Relaxed surfaces of LiCaPO4 (P31c)

Miller indices refer to the conventional cell with roughly a = 7.5 Å, c = 10.0 Å. A slab's termination, or an adsorbate's site, needn't be the most stable one. Unless it was free, the lattice is the bulk crystal's, which may come from another functional.

A (10-11) slab (12 Ca, 12 Li, 48 O and 12 P atoms), relaxed in PBEsol with the first 35 atoms held:
84
Lattice="7.5182 0 0 3.7591 11.9046 0 0 0 25.7426" pbc="T T F"
O 6.845 1.379 10.915
O 6.299 5.158 10.941
O 8.787 5.11 11.014
P 7.518 11.773 10.988
O 8.787 10.918 11.236
O 6.299 10.87 11.308
Li 2.703 6.324 11.53
Ca 5.434 3.016 11.621
O 3.759 1.163 11.834
Ca 7.712 8.842 11.814
P 3.759 9.054 11.804
Ca 1.89 2.832 11.903
P 7.518 5.227 11.897
O 9.961 8.247 12.055
Li 10.222 11.878 12.14
O 4.982 8.158 12.191
O 7.518 6.522 12.742
O 3.759 10.355 12.654
O 7.468 3.955 12.782
Li 5.381 11.341 12.961
O 3.759 3.331 13.25
O 3.086 5.767 13.309
O 1.222 1.316 13.554
O 6.202 1.227 13.689
P 3.759 4.637 14.103
Ca 5.649 7.256 14.243
O 7.518 8.689 14.158
Ca 3.953 1.245 14.332
O 6.744 11.094 14.267
O 5.207 5.034 14.432
P 7.518 1.321 14.529
Ca 9.193 7.072 14.524
Li 10.711 10.341 14.492
Li 6.952 4.299 14.629
O 3.709 8.512 14.918
Li 5.567 3.13 7.722
O 7.436 6.935 7.891
O 7.258 9.571 7.879
O 4.961 4.713 8.171
O 2.406 4.642 8.343
P 7.518 8.242 8.646
O 6.961 2.586 8.678
O 7.475 0.073 8.799
Ca 7.755 4.93 8.866
P 3.733 4.785 9.101
Ca 9.393 10.615 9.062
Ca 5.561 10.448 9.206
Li 3.156 2.018 9.273
O 8.932 8.436 9.296
Li 3.059 7.737 9.44
O 3.773 0.169 9.453
P 7.564 1.448 9.544
O 1.508 1.786 9.858
O 3.772 6.125 9.914
O 6.511 8.275 9.855
O 3.83 3.561 10.11
O 3.802 9.395 10.263
Li 5.403 6.865 10.644
P 7.622 10.023 14.934
O 9.036 10.587 14.937
O 7.499 2.601 15.388
O 2.98 4.36 15.393
O 0.09 0.059 15.453
O 7.58 5.977 15.653
Li 1.618 3.215 16.178
O 2.598 1.486 16.292
O 7.254 9.834 16.431
O 5.079 1.401 16.543
P 3.847 8.318 16.467
O 5.265 7.78 16.652
Li 6.239 2.926 16.834
Ca 5.526 11.29 16.809
O 2.786 7.281 16.865
Ca 9.325 11.121 17.102
P 7.477 5.483 17.188
O 3.669 9.721 17.168
O 6.128 4.692 17.283
P 3.74 1.557 17.377
O 8.688 4.53 17.433
Li 6.884 8.106 17.366
Ca 3.516 5.079 17.474
O 3.724 2.859 18.135
O 7.533 6.666 18.135
O 3.618 0.218 18.16

A (10-10) slab (12 Ca, 12 Li, 48 O and 12 P atoms), relaxed in PBEsol with the first 34 atoms held:
84
Lattice="7.5182 0 0 0 9.9663 0 0 0 28.042" pbc="T T F"
O 0 1.101 11.851
P 0 2.661 11.851
O 1.448 3.174 11.909
P 0 6.933 11.851
O 0 8.479 11.851
Li 3.193 2.667 12.475
O 1.269 6.352 12.526
O 3.853 4.564 12.555
O 6.299 6.352 12.612
Li 2.703 7.65 12.757
O 6.744 3.174 13.075
O 4.982 9.547 13.207
O 2.443 9.547 13.369
Li 5.381 7.65 13.739
Ca 0.194 9.914 13.897
P 3.759 0.119 14.021
O 3.759 1.673 14.021
P 3.759 5.102 14.021
O 3.759 6.656 14.021
Ca 0.194 4.931 14.145
Li 5.381 2.667 14.303
O 2.443 4.564 14.673
O 4.982 4.564 14.835
O 6.744 8.157 14.967
Li 2.703 2.667 15.284
O 6.299 1.369 15.43
O 1.269 1.369 15.516
O 3.853 9.547 15.487
Li 3.193 7.65 15.567
O 1.448 8.157 16.133
P 0 1.949 16.191
O 0 3.496 16.191
O 0 6.085 16.191
P 0 7.645 16.191
O 0.036 7.278 7.936
Li 1.349 0.33 7.982
Ca 3.768 5.299 8.011
O 3.444 7.511 8.115
O 6.198 5.177 8.505
Li 6.615 8.735 8.539
O 1.28 5.137 8.571
P 7.505 5.962 8.632
O 2.492 1.489 8.784
O 5.038 1.552 8.856
Li 6.838 1.937 8.978
O 0.001 0.214 9.159
P 3.741 2.032 9.494
O 3.696 3.605 9.561
P 3.845 7.632 9.592
O 5.239 8.25 9.743
O 3.913 6.127 10.077
O 7.495 6.229 10.405
O 6.868 3.117 10.539
O 2.841 8.277 10.554
Ca 1.644 0.148 10.654
Ca 5.698 0.132 10.836
Ca 2.109 4.942 10.769
Ca 5.458 4.796 10.929
O 3.71 1.499 10.972
O 3.71 6.482 17.07
Ca 5.458 9.779 17.113
Ca 5.698 5.115 17.205
Ca 2.109 9.925 17.273
Ca 1.644 5.131 17.387
O 2.841 3.294 17.488
O 6.868 8.1 17.503
O 7.495 1.246 17.637
O 3.913 1.144 17.965
O 5.239 3.267 18.299
P 3.845 2.649 18.45
P 3.741 7.015 18.548
O 3.696 8.588 18.481
O 0.001 5.197 18.883
Li 6.838 6.92 19.064
O 5.038 6.536 19.186
O 2.492 6.472 19.257
P 7.505 0.979 19.41
O 1.28 0.154 19.47
O 6.198 0.194 19.537
Li 6.615 3.752 19.502
O 3.444 2.527 19.927
Ca 3.768 0.316 20.031
O 0.036 2.295 20.106
Li 1.349 5.313 20.06

A (10-11) slab (12 Ca, 12 Li, 48 O and 12 P atoms), relaxed in PBEsol with the first 33 atoms held:
84
Lattice="7.5182 0 0 3.7591 11.9046 0 0 0 25.6328" pbc="T T F"
O 5.028 8.672 10.725
O 1.269 2.574 10.947
O 6.299 2.527 11.019
Li 6.463 9.885 11.241
Ca 9.193 6.577 11.333
Ca 0.194 0.499 11.525
P 3.759 0.71 11.515
O 7.518 4.724 11.545
Ca 5.649 6.393 11.614
P 3.759 8.789 11.608
O 6.202 11.808 11.766
Li 2.703 3.534 11.851
O 8.741 11.719 11.902
O 3.759 2.011 12.365
O 3.709 7.516 12.493
O 3.759 10.083 12.453
Li 5.381 2.998 12.672
O 7.518 6.892 12.961
O 6.845 9.328 13.02
O 4.982 4.877 13.265
O 2.443 4.788 13.4
P 7.518 8.198 13.814
O 7.518 0.346 13.869
O 6.744 2.75 13.978
Ca 7.712 4.806 14.043
Ca 9.408 10.817 13.954
O 8.966 8.595 14.143
Li 3.193 1.998 14.203
P 3.759 4.882 14.241
Ca 5.434 10.633 14.235
Li 3.193 7.86 14.34
O 3.709 0.168 14.63
P 7.518 1.652 14.723
O 7.199 1.248 7.594
O 3.694 10.534 7.618
O 6.241 8.04 8.116
O 8.827 8.314 8.17
Ca 3.615 8.398 8.347
O 3.391 6.161 8.393
P 3.755 11.842 8.367
O 3.721 3.609 8.498
Ca 1.798 2.385 8.662
Li 6.488 6.144 8.697
Ca 5.549 2.192 8.891
P 7.511 8.36 8.934
O 1.41 0.196 8.997
Li 6.782 11.342 9.079
O 7.508 3.717 9.155
P 3.808 4.984 9.253
O 10.293 11.841 9.604
O 5.27 5.173 9.747
O 7.435 9.763 9.659
O 3.824 1.051 10.003
O 7.49 7.225 10.065
Li 9.145 10.426 10.212
O 2.927 4.893 10.541
P 7.515 3.451 10.67
O 10.025 8.754 10.714
O 1.44 2.153 14.919
O 3.801 6.168 15.128
O 3.802 3.648 15.234
O 6.765 7.983 15.154
O 3.751 9.545 15.447
Li 5.443 6.892 15.929
O 6.903 1.342 16.114
O 6.392 5.162 16.105
P 3.668 0.035 16.187
O 8.887 5.042 16.239
Ca 5.569 3.061 16.475
Li 2.625 6.367 16.514
O 8.537 10.921 16.584
O 6.059 11.354 16.586
Ca 2.022 2.933 16.818
O 3.871 1.423 16.892
P 3.758 9.091 16.944
Ca 7.893 8.569 16.959
Li 10.214 11.643 17.032
P 7.585 5.177 17.123
O 2.59 8.085 17.138
O 5.143 8.481 17.308
O 7.507 3.814 17.873
O 7.631 6.469 17.912
O 3.572 10.312 17.882
Li 5.382 10.415 17.994

A (2-1-12) slab (24 Ca, 24 Li, 96 O and 24 P atoms), relaxed in PBEsol with the first 82 atoms held:
168
Lattice="12.484 0 0 0 13.022 0 0 0 28.3931" pbc="T T F"
O 5.301 7.977 11.636
O 11.543 11.556 11.636
Li 9.108 0.282 11.714
O 7.519 1.409 11.665
O 1.277 5.102 11.665
Li 2.866 6.229 11.714
P 12.029 0 11.886
O 3.376 2.112 11.88
O 9.618 4.399 11.88
P 5.787 6.511 11.886
Ca 11.776 6.635 11.937
Ca 5.534 12.898 11.937
O 10.864 0.814 12.538
O 4.622 5.697 12.538
O 0.33 8.681 12.477
O 6.572 10.852 12.477
O 0.573 2.904 12.599
O 6.815 3.607 12.599
Li 8.457 7.774 12.577
Li 2.215 11.758 12.577
O 0.786 0 12.822
O 7.028 6.511 12.822
Li 1.92 1.546 12.968
P 7.249 2.17 12.988
P 1.007 4.341 12.988
Li 8.162 4.965 12.968
O 2.45 7.457 13.107
Ca 4.642 9.66 13.12
Ca 10.884 9.872 13.12
O 8.692 12.076 13.107
O 8.632 9.569 13.188
O 2.39 9.964 13.188
Ca 10.754 3.025 13.291
Ca 4.512 3.486 13.291
P 1.575 8.681 13.417
P 7.817 10.852 13.417
O 10.128 7.163 13.512
O 3.886 12.37 13.512
O 6.021 1.495 13.651
O 12.263 5.016 13.651
O 8.483 2.17 13.919
O 2.241 4.341 13.919
O 3.038 1.466 14.637
O 9.28 5.045 14.637
Li 6.844 6.793 14.715
O 5.255 7.92 14.666
O 11.497 11.613 14.666
Li 0.602 12.74 14.715
P 3.524 0 14.887
Ca 9.512 0.124 14.938
Ca 3.27 6.387 14.938
P 9.766 6.511 14.887
O 1.112 8.623 14.881
O 7.354 10.91 14.881
O 10.55 2.17 15.478
O 4.308 4.341 15.478
O 8.6 7.325 15.539
O 2.358 12.208 15.539
Li 6.193 1.263 15.578
Li 12.435 5.247 15.578
O 10.793 9.415 15.6
O 4.551 10.118 15.6
O 4.764 0 15.823
O 11.006 6.511 15.823
Li 12.14 8.057 15.969
P 4.985 8.681 15.989
P 11.227 10.852 15.989
Li 5.898 11.476 15.969
O 0.187 0.946 16.108
Ca 2.378 3.149 16.121
Ca 8.62 3.361 16.121
O 6.429 5.565 16.108
O 6.368 3.058 16.189
O 0.126 3.453 16.189
Ca 8.491 9.536 16.292
Ca 2.249 9.997 16.292
P 11.795 2.17 16.418
P 5.553 4.341 16.418
O 7.865 0.652 16.513
O 1.623 5.859 16.513
O 3.757 8.006 16.652
O 9.999 11.527 16.652
O 1.891 7.348 7.716
O 8.133 12.185 7.716
O 7.241 1.342 8.733
O 0.999 5.169 8.733
O 9.829 7.916 8.686
O 3.587 11.617 8.686
Li 11.549 6.783 8.816
Li 5.307 12.75 8.816
P 1.669 6.55 8.954
P 7.911 12.983 8.954
Ca 1.955 0.135 9.305
Ca 8.197 6.376 9.305
O 2.426 2.286 9.527
O 8.668 4.225 9.527
O 2.908 9.33 9.701
O 9.15 10.203 9.701
O 9.251 0.151 9.814
Li 10.654 1.35 9.818
Li 4.412 5.161 9.818
O 3.009 6.36 9.814
O 0.616 7.309 9.914
O 6.858 12.224 9.914
O 4.36 0.815 10.036
O 10.602 5.696 10.036
P 9.592 8.763 9.954
P 3.35 10.77 9.954
Ca 6.917 2.958 10.115
O 10.914 3.16 10.097
O 4.672 3.351 10.097
Ca 0.675 3.553 10.115
Li 3.965 7.92 10.102
Li 10.207 11.613 10.102
P 3.721 2.177 10.382
P 9.963 4.334 10.382
Ca 0.667 9.449 10.393
Ca 6.909 10.084 10.393
O 12.395 0.597 10.469
O 6.153 5.914 10.469
O 8.335 8.101 10.661
O 2.093 11.432 10.661
O 10.825 8.734 10.891
O 4.583 10.799 10.891
O 6.252 8.639 16.888
O 0.01 10.894 16.888
O 3.035 1.43 17.706
O 9.277 5.081 17.706
O 0.799 8.004 17.666
O 7.041 11.529 17.666
Li 4.406 0.039 17.818
Li 10.648 6.472 17.818
Ca 7.565 6.664 17.794
Ca 1.323 12.869 17.794
P 7.445 0.017 17.877
O 11.28 2.09 17.873
O 5.038 4.421 17.873
P 1.203 6.494 17.877
O 9.234 8.175 18.06
O 2.992 11.358 18.06
O 6.182 0.737 18.411
O 8.295 2.903 18.405
O 2.053 3.608 18.405
O 12.424 5.774 18.411
Li 3.502 7.828 18.506
Li 9.744 11.705 18.506
Li 9.636 1.681 18.845
Li 3.394 4.83 18.845
O 8.622 0.086 18.87
O 2.38 6.425 18.87
P 2.621 2.256 18.986
P 8.863 4.255 18.986
O 4.189 9.358 19.118
O 10.431 10.175 19.118
Ca 6.057 2.847 19.151
Ca 12.299 3.664 19.151
P 9.558 8.907 19.435
P 3.316 10.626 19.435
Ca 12.452 9.173 19.492
Ca 6.21 10.36 19.492
O 1.404 1.529 19.591
O 7.646 4.982 19.591
O 3.843 2.59 19.839
O 10.085 3.921 19.839
O 8.179 9.308 20.004
O 1.937 10.225 20.004
O 10.526 8.008 20.211
O 4.284 11.525 20.211

A (11-21) slab (18 Ca, 18 Li, 72 O and 18 P atoms), relaxed in PBEsol with the first 58 atoms held:
126
Lattice="12.484 0 0 -5.6924 11.1106 0 0 0 27.4583" pbc="T T F"
P -0.158 5.184 11.521
O 9.841 1.615 11.619
O -1.386 4.251 11.68
O 6.4 10.396 11.742
O 1.429 9.301 11.821
Ca 2.105 2.404 12.036
Li 6.998 4.835 12.039
O -2.753 8.205 12.123
P 8.601 2.374 12.167
O 8.454 6.048 12.218
Ca 5.741 8.207 12.238
O 2.592 0.067 12.344
O 7.435 1.369 12.445
O 3.489 7.974 12.444
Ca -0.501 8.083 12.409
Li 5.68 2.347 12.497
O -0.638 10.565 12.734
Li 10.976 0.591 12.786
O 3.457 4.754 12.884
O 0.113 5.81 12.914
P -3.568 7.268 13.029
P 3.82 0.209 13.28
O 4.091 1.727 13.438
O 5.863 4.047 13.378
O 8.964 3.106 13.501
O 7.671 8.029 13.579
Li 1.701 5.11 13.798
Ca 1.633 10.572 13.795
O -0.052 1.141 13.882
P 4.623 4.805 13.926
O 1.286 3.261 13.976
Ca -1.873 4.691 13.996
O 9.628 0.094 14.103
O 4.986 6.301 14.203
O -2.692 6.801 14.202
Ca -4.609 10.303 14.168
Li 3.314 7.417 14.255
Li 7.292 3.505 14.544
O 5.604 9.293 14.493
O 0.158 8.298 14.643
O -2.306 10.793 14.672
P 0.41 2.293 14.787
P 4.37 10.047 15.039
O 1.885 6.479 15.136
O 3.142 9.114 15.197
O -0.835 3.054 15.338
O 4.137 4.149 15.26
O 7.467 1.958 15.641
Ca 6.633 7.268 15.554
Li -0.959 9.698 15.556
P 0.645 7.237 15.684
O 0.497 10.911 15.735
Ca 3.477 1.96 15.755
Ca 9.719 1.836 15.927
O 7.12 4.93 15.861
O 1.225 1.727 15.961
O -0.521 6.232 15.962
Li -2.277 7.211 16.014
Li 4.492 4.68 7.784
O -2.313 9.691 7.752
O -0.593 7.798 8.065
O 5.096 3.028 8.269
P -1.739 8.606 8.646
Li -3.085 11.085 8.576
O 4.872 6.029 8.864
Li 7.908 8.706 8.994
O -2.956 7.702 9.089
Ca 7.143 3.326 9.195
O 4.009 0.921 9.304
O 7.321 5.481 9.317
O 11.452 0.226 9.438
Li 0.516 7.218 9.367
P 4.484 2.342 9.54
P 6.089 6.364 9.76
O 6.483 7.832 9.841
O -4.374 10.424 9.836
O -1.216 9.248 10.041
O 3.441 3.251 10.19
Ca -2.933 5.925 10.282
P 0.096 0.058 10.445
O 2.127 7.361 10.396
O 3.486 9.521 10.426
Li 4.262 11.105 10.396
O 5.734 2.167 10.498
Ca 0.088 10.883 10.548
O -0.645 6.347 10.612
Ca 3.338 5.49 10.791
O 0.487 1.491 10.918
Li -1.085 2.506 10.915
O 1.091 4.467 11.011
Li -2.973 9.726 10.965
O 8.172 3.437 11.117
O 5.652 5.944 11.204
P 2.672 8.541 11.235
O 4.675 10.693 16.438
O -4.614 9.891 16.54
P 6.661 1.027 16.583
O 9.482 4.133 16.649
O -2.226 8.973 16.784
P 8.237 5.029 16.962
O 8.671 6.524 16.978
O 1.058 7.851 17.044
O 5.417 1.806 17.172
Ca 5.257 4.287 17.232
Ca -0.462 4.415 17.293
Li 6.128 9.721 17.29
Ca 2.457 9.524 17.397
P -3.355 9.717 17.488
Li 1.091 0.99 17.586
Li 2.367 6.298 17.553
O 5.99 7.893 17.591
O 7.577 0.562 17.723
O 3.106 3.101 17.713
O 2.788 0.091 17.836
O 4.23 6.132 17.878
O 7.532 4.742 18.304
O 0.614 2.64 18.371
O 1.475 4.908 18.496
P 4.85 7.366 18.589
P 1.908 3.441 18.723
O 3.801 8.464 18.744
O -3.816 9.049 18.791
Ca 3.934 1.477 19.042
Ca 7.681 7.099 19.031
O 5.622 6.991 19.852
O 2.518 2.953 20.042
